Relaxed crystal structures

Mn2TcO4 (Imm2), relaxed in r2SCAN+U:
{"group": "Imm2", "cell": {"a": 6.2, "b": 5.685, "c": 9.2}, "sites": [["Tc", "4d", 0, 0.2138, 0], ["Mn", "4c", 0.2562, 0, 0.74], ["Mn", "2a", 0, 0, 0.3779], ["Mn", "2b", 0, 0.5, 0.6454], ["O", "4d", 0, 0.2471, 0.2177], ["O", "4d", 0, 0.2308, 0.7838], ["O", "4c", 0.2581, 0, 0.9933], ["O", "4c", 0.2168, 0.5, 0.0025]]}

KMnO2 (Pna21), relaxed in r2SCAN+U:
{"group": "Pna2_1", "cell": {"a": 5.344, "b": 8.586, "c": 5.307}, "sites": [["K", "4a", 0.4599, 0.1211, 0.475], ["Mn", "4a", 0.0459, 0.124, 0.0005], ["O", "4a", -0.0586, 0.0681, 0.3359], ["O", "4a", 0.3821, 0.1829, 0.96]]}

BaMnO2 (Pna21), relaxed in r2SCAN+U:
{"group": "Pna2_1", "cell": {"a": 6.577, "b": 7.433, "c": 5.934}, "sites": [["Ba", "4a", 0.373, 0.1194, 0.475], ["Mn", "4a", 0.076, 0.1335, -0.0187], ["O", "4a", 0.0213, 0.0876, 0.313], ["O", "4a", 0.3846, 0.1519, 0.9199]]}

LiMnTc2O6 (R3), relaxed in r2SCAN+U:
{"group": "R3", "cell": {"a": 5.128, "c": 13.761}, "sites": [["Mn", "3a", 0, 0, 0.283], ["Li", "3a", 0, 0, 0.7758], ["Tc", "3a", 0, 0, -0.0109], ["Tc", "3a", 0, 0, 0.4886], ["O", "9b", 0.0481, 0.348, 0.0662], ["O", "9b", 0.6615, 0.9596, 0.5658]]}
